Relaxed surfaces of Ba3Co10O17 (R-3m)

Miller indices refer to the conventional cell with roughly a = 5.7 Å, c = 35.9 Å. A slab's termination, or an adsorbate's site, needn't be the most stable one. Unless it was free, the lattice is the bulk crystal's, which may come from another functional.

A (10-14) slab (6 Ba, 20 Co and 34 O atoms, net moment 12.3 μB), relaxed in RPBE with the first 29 atoms held:
60
Lattice="5.7595 0 0 0 13.867 0 0 0 25.0936" pbc="T T F"
O 2.88 3.752 11.026
Co 0 11.066 10.962
Ba 0 3.74 11.177
O 2.88 6.866 11.363
O 0 6.847 11.533
O 1.44 1.196 11.62
O 4.32 1.196 11.62
Co 1.44 8.13 11.62
Co 4.32 8.13 11.62
O 2.88 9.412 11.706
O 0 9.393 11.876
Ba 2.88 12.519 12.063
O 0 12.507 12.213
Co 2.88 5.194 12.277
Co 0 0.739 12.817
O 1.33 5.039 13.381
O 4.429 5.039 13.381
Co 0 6.444 13.488
O 1.319 7.942 13.537
O 4.441 7.942 13.537
O 0 2.392 13.808
Ba 2.88 2.392 13.808
Co 0 9.326 13.808
Co 2.88 9.326 13.808
O 1.319 10.709 14.079
O 4.441 10.709 14.079
Co 0 12.207 14.128
O 1.33 13.612 14.235
O 4.429 13.612 14.235
Co 0 5.007 8.245
O 1.298 6.435 8.276
O 4.462 6.435 8.276
O 1.245 3.724 8.508
O 4.514 3.724 8.508
Co 0 7.528 8.991
O 2.88 0.524 9.071
Co 2.88 3.673 9.12
Co 2.88 7.165 9.096
Ba 0 13.824 9.311
O 1.53 8.425 9.708
O 4.229 8.425 9.708
Co 2.88 10.176 9.829
O 1.481 11.394 9.932
O 4.278 11.394 9.932
Co 2.88 1.55 10.48
Co 0 4.144 14.812
O 0 5.954 15.309
Co 2.88 13.342 15.424
Ba 2.88 6.437 15.483
O 0 9.308 15.774
O 2.88 9.255 15.819
Co 1.431 10.534 15.945
Co 4.328 10.534 15.945
O 1.396 3.55 16.102
O 4.363 3.55 16.102
O 0 11.819 16.062
Ba 0 0.995 16.273
O 2.88 11.692 16.277
O 2.88 0.974 16.619
Co 2.88 2.803 16.704

A (10-14) slab (6 Ba, 20 Co and 34 O atoms, net moment 12.5 μB), relaxed in RPBE with the first 30 atoms held:
60
Lattice="5.7595 0 0 0 13.867 0 0 0 25.0936" pbc="T T F"
Co 0 5.007 6.995
O 1.298 6.435 7.026
O 4.462 6.435 7.026
O 1.245 3.724 7.258
O 4.514 3.724 7.258
Co 0 7.528 7.741
O 2.88 0.524 7.821
Co 2.88 7.165 7.846
Co 2.88 3.673 7.87
Ba 0 13.824 8.061
O 1.53 8.425 8.458
O 4.229 8.425 8.458
Co 2.88 10.176 8.579
O 1.481 11.394 8.682
O 4.278 11.394 8.682
Co 2.88 1.55 9.23
Co 0 11.066 9.712
O 2.88 3.752 9.776
Ba 0 3.74 9.927
O 2.88 6.866 10.113
O 0 6.847 10.283
O 1.44 1.196 10.37
O 4.32 1.196 10.37
Co 1.44 8.13 10.37
Co 4.32 8.13 10.37
O 2.88 9.412 10.456
O 0 9.393 10.626
Ba 2.88 12.519 10.813
Co 2.88 5.194 11.027
O 0 12.507 10.963
Co 0 0.682 11.662
O 1.35 4.99 12.1
O 4.41 4.99 12.1
Co 0 6.396 12.225
O 1.312 7.914 12.303
O 4.447 7.914 12.303
Ba 2.88 2.323 12.387
Co 2.88 9.324 12.543
Co 0 9.305 12.593
O 0 2.384 12.71
O 1.287 10.704 12.832
O 4.472 10.704 12.832
Co 0 12.188 12.915
O 1.361 13.594 13.076
O 4.399 13.594 13.076
Co 0 4.123 13.592
O 0 5.921 14.039
Ba 2.88 6.402 14.224
Co 2.88 13.338 14.255
O 2.88 9.238 14.545
O 0 9.282 14.544
Co 1.432 10.509 14.705
Co 4.327 10.509 14.705
O 0 11.787 14.842
O 1.404 3.584 14.875
O 4.356 3.584 14.875
O 2.88 11.662 15.05
Ba 0 1.023 15.071
O 2.88 0.979 15.43
Co 2.88 2.795 15.407

A (10-14) slab (6 Ba, 20 Co and 34 O atoms, net moment 12.4 μB), relaxed in RPBE with the first 30 atoms held:
60
Lattice="5.7595 0 0 0 13.867 0 0 0 25.0936" pbc="T T F"
Co 2.88 2.803 7.14
O 2.88 0.974 7.224
Ba 0 0.995 7.571
O 2.88 11.692 7.567
O 1.396 3.55 7.742
O 4.363 3.55 7.742
O 0 11.819 7.781
Co 1.431 10.534 7.898
Co 4.328 10.534 7.898
O 2.88 9.255 8.025
O 0 9.308 8.07
Ba 2.88 6.437 8.361
Co 2.88 13.342 8.42
O 0 5.954 8.535
Co 0 4.144 9.031
O 1.33 13.612 9.609
O 4.429 13.612 9.609
Co 0 12.207 9.716
O 1.319 10.709 9.765
O 4.441 10.709 9.765
O 0 2.392 10.036
Ba 2.88 2.392 10.036
Co 0 9.326 10.036
Co 2.88 9.326 10.036
O 1.319 7.942 10.307
O 4.441 7.942 10.307
Co 0 6.444 10.356
O 1.33 5.039 10.463
O 4.429 5.039 10.463
Co 0 0.739 11.027
Co 2.88 5.296 11.575
O 0 12.502 11.644
Ba 2.88 12.483 11.696
O 0 9.401 11.968
O 2.88 9.402 12.066
O 0 6.841 12.286
Co 1.434 8.125 12.269
Co 4.326 8.125 12.269
O 1.368 1.244 12.382
O 4.391 1.244 12.382
Ba 0 3.758 12.573
O 2.88 6.887 12.568
O 2.88 3.84 12.763
Co 0 11.074 12.965
Co 2.88 1.528 13.415
O 1.507 11.39 13.904
O 4.253 11.39 13.904
Co 2.88 10.155 13.997
O 1.531 8.455 14.168
O 4.229 8.455 14.168
Ba 0 0.073 14.549
Co 2.88 3.727 14.655
Co 2.88 7.188 14.79
O 2.88 0.566 14.868
Co 0 7.564 14.901
O 1.248 3.75 15.28
O 4.511 3.75 15.28
Co 0 5.024 15.57
O 1.296 6.457 15.596
O 4.464 6.457 15.596

A (10-14) slab with CH3 added as an adsorbate (12 Ba, 1 C, 40 Co, 3 H and 68 O atoms, net moment 24.3 μB), relaxed in RPBE with the first 60 atoms held:
124
Lattice="11.519 0 0 0 13.867 0 0 0 25.0936" pbc="T T F"
Co 2.88 2.803 7.14
Co 8.639 2.803 7.14
O 2.88 0.974 7.224
O 8.639 0.974 7.224
Ba 0 0.995 7.571
Ba 5.76 0.995 7.571
O 2.88 11.692 7.567
O 8.639 11.692 7.567
O 1.396 3.55 7.742
O 4.363 3.55 7.742
O 7.156 3.55 7.742
O 10.123 3.55 7.742
O 0 11.819 7.781
O 5.76 11.819 7.781
Co 1.431 10.534 7.898
Co 4.328 10.534 7.898
Co 7.191 10.534 7.898
Co 10.088 10.534 7.898
O 2.88 9.255 8.025
O 8.639 9.255 8.025
O 0 9.308 8.07
O 5.76 9.308 8.07
Ba 2.88 6.437 8.361
Ba 8.639 6.437 8.361
Co 2.88 13.342 8.42
Co 8.639 13.342 8.42
O 0 5.954 8.535
O 5.76 5.954 8.535
Co 0 4.144 9.031
Co 5.76 4.144 9.031
O 1.33 13.612 9.609
O 4.429 13.612 9.609
O 7.09 13.612 9.609
O 10.189 13.612 9.609
Co 0 12.207 9.716
Co 5.76 12.207 9.716
O 1.319 10.709 9.765
O 4.441 10.709 9.765
O 7.078 10.709 9.765
O 10.2 10.709 9.765
O 0 2.392 10.036
Ba 2.88 2.392 10.036
O 5.76 2.392 10.036
Ba 8.639 2.392 10.036
Co 0 9.326 10.036
Co 2.88 9.326 10.036
Co 5.76 9.326 10.036
Co 8.639 9.326 10.036
O 1.319 7.942 10.307
O 4.441 7.942 10.307
O 7.078 7.942 10.307
O 10.2 7.942 10.307
Co 0 6.444 10.356
Co 5.76 6.444 10.356
O 1.33 5.039 10.463
O 4.429 5.039 10.463
O 7.09 5.039 10.463
O 10.189 5.039 10.463
Co 0 0.739 11.027
Co 5.76 0.739 11.027
Co 2.877 5.294 11.582
Co 8.642 5.3 11.586
Ba 8.637 12.443 11.64
O 5.775 12.501 11.644
O 11.516 12.512 11.641
Ba 2.883 12.584 11.761
O 0.006 9.401 11.966
O 5.761 9.396 11.965
O 2.884 9.389 12.063
O 8.641 9.405 12.059
O 4.325 1.198 12.315
O 10.116 1.274 12.328
O 0.001 6.837 12.273
O 5.765 6.835 12.273
Co 1.436 8.117 12.268
Co 4.331 8.115 12.268
Co 7.196 8.123 12.266
Co 10.091 8.126 12.267
O 7.078 1.311 12.378
O 1.327 1.195 12.593
Ba 5.76 3.801 12.591
Ba 11.514 3.779 12.606
O 2.883 6.878 12.569
O 8.644 6.891 12.57
O 2.872 3.775 12.783
O 8.631 3.813 12.794
Co 0.014 11.076 12.958
Co 5.761 11.068 12.959
Co 8.613 1.703 13.336
Co 2.893 1.746 13.396
O 1.513 11.392 13.913
O 4.25 11.372 13.893
O 7.279 11.414 13.893
O 10.009 11.446 13.896
Co 2.876 10.154 13.974
Co 8.649 10.161 13.996
O 1.531 8.463 14.168
O 4.244 8.46 14.166
O 7.29 8.481 14.162
O 10.006 8.488 14.169
Ba 6.006 0.027 14.516
Ba 11.119 0.008 14.513
Co 8.652 3.82 14.709
Co 2.899 3.93 14.691
O 8.626 0.653 14.786
Co 2.892 7.266 14.889
Co 8.654 7.281 14.879
O 3.433 0.786 15.005
Co 0.006 7.674 15.015
Co 5.772 7.696 15.026
O 10.304 3.841 15.283
O 4.542 3.924 15.266
O 1.296 3.873 15.369
O 7.055 3.892 15.387
Co 0.016 5.115 15.64
Co 5.798 5.154 15.65
O 1.285 6.568 15.716
O 4.499 6.588 15.737
O 7.065 6.598 15.722
O 10.244 6.555 15.699
C 2.833 0.793 16.292
H 1.985 1.5 16.366
H 2.482 13.642 16.562
H 3.552 1.109 17.072

A (10-14) slab (12 Ba, 40 Co and 68 O atoms, net moment 23.3 μB), relaxed in RPBE with the first 60 atoms held:
120
Lattice="11.519 0 0 0 13.867 0 0 0 25.0936" pbc="T T F"
Co 2.88 2.803 7.14
Co 8.639 2.803 7.14
O 2.88 0.974 7.224
O 8.639 0.974 7.224
Ba 0 0.995 7.571
Ba 5.76 0.995 7.571
O 2.88 11.692 7.567
O 8.639 11.692 7.567
O 1.396 3.55 7.742
O 4.363 3.55 7.742
O 7.156 3.55 7.742
O 10.123 3.55 7.742
O 0 11.819 7.781
O 5.76 11.819 7.781
Co 1.431 10.534 7.898
Co 4.328 10.534 7.898
Co 7.191 10.534 7.898
Co 10.088 10.534 7.898
O 2.88 9.255 8.025
O 8.639 9.255 8.025
O 0 9.308 8.07
O 5.76 9.308 8.07
Ba 2.88 6.437 8.361
Ba 8.639 6.437 8.361
Co 2.88 13.342 8.42
Co 8.639 13.342 8.42
O 0 5.954 8.535
O 5.76 5.954 8.535
Co 0 4.144 9.031
Co 5.76 4.144 9.031
O 1.33 13.612 9.609
O 4.429 13.612 9.609
O 7.09 13.612 9.609
O 10.189 13.612 9.609
Co 0 12.207 9.716
Co 5.76 12.207 9.716
O 1.319 10.709 9.765
O 4.441 10.709 9.765
O 7.078 10.709 9.765
O 10.2 10.709 9.765
O 0 2.392 10.036
Ba 2.88 2.392 10.036
O 5.76 2.392 10.036
Ba 8.639 2.392 10.036
Co 0 9.326 10.036
Co 2.88 9.326 10.036
Co 5.76 9.326 10.036
Co 8.639 9.326 10.036
O 1.319 7.942 10.307
O 4.441 7.942 10.307
O 7.078 7.942 10.307
O 10.2 7.942 10.307
Co 0 6.444 10.356
Co 5.76 6.444 10.356
O 1.33 5.039 10.463
O 4.429 5.039 10.463
O 7.09 5.039 10.463
O 10.189 5.039 10.463
Co 0 0.739 11.027
Co 5.76 0.739 11.027
Co 2.878 5.347 11.558
Co 8.641 5.278 11.587
O 0 12.508 11.642
O 5.764 12.499 11.64
Ba 8.632 12.443 11.656
Ba 2.878 12.451 11.67
O 5.767 9.403 11.968
O 11.516 9.406 11.969
O 2.882 9.409 12.065
O 8.641 9.4 12.066
O 4.294 1.232 12.259
O 0.005 6.842 12.271
O 5.759 6.84 12.271
Co 1.432 8.13 12.266
Co 4.332 8.129 12.266
Co 7.195 8.12 12.267
Co 10.089 8.122 12.268
O 1.467 1.249 12.401
O 10.17 1.249 12.375
O 7.059 1.267 12.374
Ba 0.035 3.755 12.585
Ba 5.728 3.778 12.583
O 2.882 6.914 12.564
O 8.642 6.878 12.563
O 8.632 3.768 12.764
O 2.877 3.989 12.799
Co 0.005 11.081 12.969
Co 5.763 11.079 12.966
Co 8.607 1.659 13.316
Co 2.935 1.308 13.468
O 1.509 11.381 13.913
O 4.251 11.354 13.898
O 7.278 11.404 13.908
O 10.01 11.445 13.919
Co 2.873 10.148 13.989
Co 8.65 10.152 14.002
O 1.53 8.456 14.177
O 4.241 8.453 14.171
O 7.295 8.453 14.17
O 10.002 8.456 14.179
Ba 5.99 0.023 14.64
Ba 11.12 0.014 14.585
Co 2.897 3.72 14.614
Co 8.646 3.757 14.688
O 8.626 0.622 14.78
Co 2.888 7.226 14.84
Co 8.652 7.214 14.839
O 3.448 0.724 14.975
Co 0.009 7.594 14.972
Co 5.768 7.631 14.99
O 1.285 3.712 15.308
O 10.294 3.739 15.276
O 4.499 3.797 15.303
O 7.018 3.801 15.312
Co 0.045 4.992 15.595
Co 5.746 5.05 15.613
O 1.295 6.451 15.61
O 4.484 6.497 15.642
O 7.048 6.5 15.647
O 10.257 6.451 15.618
